Relaxed structures from a DFT study of MoI2 adsorbed on Si-terminated Mo3Si(110)

They can include metastable forms and reference structures, such as a clean host or a free molecule. Learned potentials proposed many of the starting structures, and made any amorphous part.

A slab (I2Mo49Si24), relaxed in rev-vdW-DF2 with the first 32 atoms held:
75
Lattice="11.9807 0 0 -3.9936 11.2955 0 0 0 22.5" pbc="T T F"
Si 5.99 0 6
Si 9.984 1.412 6
Si 1.997 2.824 6
Si 5.99 4.236 6
Si -1.997 5.648 6
Si 1.997 7.06 6
Si 5.99 8.472 6
Si -1.997 9.884 6
Mo 0.499 0.706 6.865
Mo 3.494 0.706 6.865
Mo -0.499 3.53 6.865
Mo 8.486 3.53 6.865
Mo 4.493 6.354 6.865
Mo 7.488 6.354 6.865
Mo 0.499 9.178 6.865
Mo 3.494 9.178 6.865
Mo 7.987 0.706 7.729
Mo 5.99 2.118 7.729
Mo 3.994 3.53 7.729
Mo 1.997 4.942 7.729
Mo 0 6.354 7.729
Mo -1.997 7.766 7.729
Mo 7.987 9.178 7.729
Mo 5.99 10.589 7.729
Mo 1.498 2.118 8.594
Mo 10.483 2.118 8.594
Mo 6.489 4.942 8.594
Mo 9.485 4.942 8.594
Mo 2.496 7.766 8.594
Mo 5.491 7.766 8.594
Mo -1.498 10.589 8.594
Mo 1.498 10.589 8.594
Si 0.026 0.011 9.45
Si 3.982 1.426 9.449
Si 7.989 2.836 9.436
Si -0.006 4.226 9.441
Si 3.999 5.658 9.441
Si 7.985 7.049 9.437
Si 0.011 8.458 9.45
Si 3.967 9.873 9.45
Mo 9.426 0.624 10.306
Mo 6.509 0.792 10.334
Mo 5.428 3.443 10.324
Mo 2.576 3.596 10.322
Mo 1.416 6.289 10.322
Mo -1.436 6.442 10.324
Mo -2.516 9.092 10.335
Mo 6.547 9.261 10.306
Mo 0 10.591 11.054
Mo 2.017 0.721 11.205
Mo -0.001 2.111 11.161
Mo 9.989 3.54 11.154
Mo 7.986 4.942 11.161
Mo 5.984 6.344 11.154
Mo 3.993 7.773 11.161
Mo 1.974 9.164 11.205
Mo 7.563 2.228 12.067
Mo 0.437 4.872 12.091
Mo 3.555 5.012 12.091
Mo 8.41 7.657 12.067
Mo 4.484 10.533 12.1
Mo 7.495 10.647 12.101
Mo 4.364 1.966 12.265
Mo -0.371 7.918 12.265
Si 6.162 0.078 12.736
Si 9.94 1.361 12.685
Si 2.008 2.931 12.695
Si 5.926 4.137 12.699
Si -1.933 5.748 12.699
Si 1.984 6.953 12.694
Si 6.033 8.523 12.685
Si -2.17 9.806 12.736
Mo -0.001 10.588 13.566
I 3.96 1.542 15.123
I 0.03 8.34 15.124

A slab (I2Mo49Si24), relaxed in rev-vdW-DF2 with the first 32 atoms held:
75
Lattice="11.9807 0 0 -3.9936 11.2955 0 0 0 22.5" pbc="T T F"
Si 5.99 0 6
Si 9.984 1.412 6
Si 1.997 2.824 6
Si 5.99 4.236 6
Si -1.997 5.648 6
Si 1.997 7.06 6
Si 5.99 8.472 6
Si -1.997 9.884 6
Mo 0.499 0.706 6.865
Mo 3.494 0.706 6.865
Mo -0.499 3.53 6.865
Mo 8.486 3.53 6.865
Mo 4.493 6.354 6.865
Mo 7.488 6.354 6.865
Mo 0.499 9.178 6.865
Mo 3.494 9.178 6.865
Mo 7.987 0.706 7.729
Mo 5.99 2.118 7.729
Mo 3.994 3.53 7.729
Mo 1.997 4.942 7.729
Mo 0 6.354 7.729
Mo -1.997 7.766 7.729
Mo 7.987 9.178 7.729
Mo 5.99 10.589 7.729
Mo 1.498 2.118 8.594
Mo 10.483 2.118 8.594
Mo 6.489 4.942 8.594
Mo 9.485 4.942 8.594
Mo 2.496 7.766 8.594
Mo 5.491 7.766 8.594
Mo -1.498 10.589 8.594
Mo 1.498 10.589 8.594
Si 0.014 0.011 9.437
Si 3.992 1.428 9.43
Si 7.988 2.832 9.448
Si 0.003 4.221 9.442
Si 4.005 5.666 9.446
Si 7.973 7.059 9.444
Si 0.007 8.491 9.437
Si 3.988 9.875 9.438
Mo 9.438 0.616 10.319
Mo 6.532 0.793 10.337
Mo 5.42 3.45 10.334
Mo 2.57 3.619 10.322
Mo 1.425 6.299 10.344
Mo -1.464 6.397 10.269
Mo 6.554 9.264 10.313
Mo -2.519 9.1 10.362
Mo 2.001 0.735 11.133
Mo 2.012 9.18 11.133
Mo 0.001 10.639 11.079
Mo -0.003 2.128 11.16
Mo 9.982 3.523 11.161
Mo 7.976 4.939 11.164
Mo 5.989 6.348 11.168
Mo 4.001 7.783 11.167
Mo 7.554 2.2 12.088
Mo 0.46 4.927 12.111
Mo 3.521 5.044 12.11
Mo 8.459 7.691 12.079
Mo -0.428 7.857 12.069
Mo 4.485 10.529 12.107
Mo 7.581 10.643 12.109
Mo 4.384 1.987 12.196
Si 6.089 0.041 12.714
Si 9.956 1.335 12.691
Si 2.02 2.915 12.691
Si 5.915 4.147 12.706
Si -1.946 5.718 12.69
Si 6.063 8.536 12.693
Si 1.954 7.081 12.789
Si -1.942 9.882 12.784
Mo 0.522 9.619 13.608
I 4.017 0.894 14.964
I 2.021 8.371 15.527

A slab (I2Mo49Si24), relaxed in rev-vdW-DF2 with the first 32 atoms held:
75
Lattice="11.9807 0 0 -3.9936 11.2955 0 0 0 22.5" pbc="T T F"
Si 5.99 0 6
Si 9.984 1.412 6
Si 1.997 2.824 6
Si 5.99 4.236 6
Si -1.997 5.648 6
Si 1.997 7.06 6
Si 5.99 8.472 6
Si -1.997 9.884 6
Mo 0.499 0.706 6.865
Mo 3.494 0.706 6.865
Mo -0.499 3.53 6.865
Mo 8.486 3.53 6.865
Mo 4.493 6.354 6.865
Mo 7.488 6.354 6.865
Mo 0.499 9.178 6.865
Mo 3.494 9.178 6.865
Mo 7.987 0.706 7.729
Mo 5.99 2.118 7.729
Mo 3.994 3.53 7.729
Mo 1.997 4.942 7.729
Mo 0 6.354 7.729
Mo -1.997 7.766 7.729
Mo 7.987 9.178 7.729
Mo 5.99 10.589 7.729
Mo 1.498 2.118 8.594
Mo 10.483 2.118 8.594
Mo 6.489 4.942 8.594
Mo 9.485 4.942 8.594
Mo 2.496 7.766 8.594
Mo 5.491 7.766 8.594
Mo -1.498 10.589 8.594
Mo 1.498 10.589 8.594
Si 3.98 1.398 9.441
Si 7.977 2.822 9.438
Si -0.009 4.223 9.441
Si 4.006 5.645 9.443
Si 7.978 7.042 9.441
Si -0.007 8.482 9.443
Si 3.983 9.869 9.443
Si 7.989 11.286 9.438
Mo 9.423 0.619 10.308
Mo 6.535 0.8 10.329
Mo 5.436 3.432 10.322
Mo 1.467 6.311 10.272
Mo -2.57 9.093 10.321
Mo 6.563 9.252 10.329
Mo 2.517 3.607 10.366
Mo -1.432 6.399 10.367
Mo 1.986 0.685 11.149
Mo -0.006 2.077 11.102
Mo 9.948 3.511 11.102
Mo 7.971 4.924 11.149
Mo 5.986 6.357 11.163
Mo 4.002 7.765 11.161
Mo 1.993 9.185 11.161
Mo 0.005 10.587 11.164
Mo 4.393 2.066 12.11
Mo 0.424 4.835 12.06
Mo 3.519 5.019 12.085
Mo 8.471 7.654 12.11
Mo -0.434 7.814 12.085
Mo 4.42 10.486 12.059
Mo 7.538 2.253 12.195
Mo 7.599 10.68 12.195
Si 6.036 0.098 12.697
Si 9.897 1.287 12.657
Si 5.905 4.186 12.694
Si 1.947 6.989 12.695
Si 6.068 8.547 12.697
Si -2.015 9.786 12.694
Si 1.917 2.851 12.787
Si -1.945 5.581 12.788
Mo -0.769 3.152 13.567
I -0.05 0.641 14.945
I 8.607 2.995 14.946

A slab (I2Mo49Si24), relaxed in rev-vdW-DF2 with the first 32 atoms held:
75
Lattice="11.9807 0 0 -3.9936 11.2955 0 0 0 22.5" pbc="T T F"
Si 5.99 0 6
Si 9.984 1.412 6
Si 1.997 2.824 6
Si 5.99 4.236 6
Si -1.997 5.648 6
Si 1.997 7.06 6
Si 5.99 8.472 6
Si -1.997 9.884 6
Mo 0.499 0.706 6.865
Mo 3.494 0.706 6.865
Mo -0.499 3.53 6.865
Mo 8.486 3.53 6.865
Mo 4.493 6.354 6.865
Mo 7.488 6.354 6.865
Mo 0.499 9.178 6.865
Mo 3.494 9.178 6.865
Mo 7.987 0.706 7.729
Mo 5.99 2.118 7.729
Mo 3.994 3.53 7.729
Mo 1.997 4.942 7.729
Mo 0 6.354 7.729
Mo -1.997 7.766 7.729
Mo 7.987 9.178 7.729
Mo 5.99 10.589 7.729
Mo 1.498 2.118 8.594
Mo 10.483 2.118 8.594
Mo 6.489 4.942 8.594
Mo 9.485 4.942 8.594
Mo 2.496 7.766 8.594
Mo 5.491 7.766 8.594
Mo -1.498 10.589 8.594
Mo 1.498 10.589 8.594
Si 0.005 0.003 9.429
Si 3.978 1.401 9.441
Si 7.988 2.83 9.429
Si -0.015 4.214 9.45
Si 4.01 5.652 9.444
Si 7.981 7.042 9.441
Si -0.002 8.489 9.444
Si 3.994 9.885 9.452
Mo 6.54 0.797 10.326
Mo 5.422 3.439 10.316
Mo 2.517 3.614 10.343
Mo 1.47 6.315 10.259
Mo -1.425 6.401 10.343
Mo -2.559 9.082 10.317
Mo 6.558 9.255 10.326
Mo 9.434 0.634 10.361
Mo 0.008 2.075 11.122
Mo 9.941 3.523 11.122
Mo 1.992 0.687 11.153
Mo 7.971 4.931 11.153
Mo 5.988 6.357 11.164
Mo 4.009 7.779 11.166
Mo 2.004 9.197 11.166
Mo 0.004 10.588 11.164
Mo 4.399 2.063 12.118
Mo 7.517 2.189 12.105
Mo 0.44 4.857 12.101
Mo 3.498 4.992 12.087
Mo 8.466 7.659 12.118
Mo -0.453 7.786 12.087
Mo 4.45 10.529 12.121
Mo 7.545 10.641 12.105
Si 6.025 0.083 12.7
Si 5.916 4.171 12.69
Si 1.954 6.999 12.68
Si 6.057 8.532 12.7
Si -2.033 9.792 12.69
Si 9.97 1.392 12.762
Si 1.956 2.827 12.796
Si -1.98 5.611 12.796
Mo -0.632 3.343 13.626
I 1.138 2.277 15.495
I 9.755 4.657 15.496
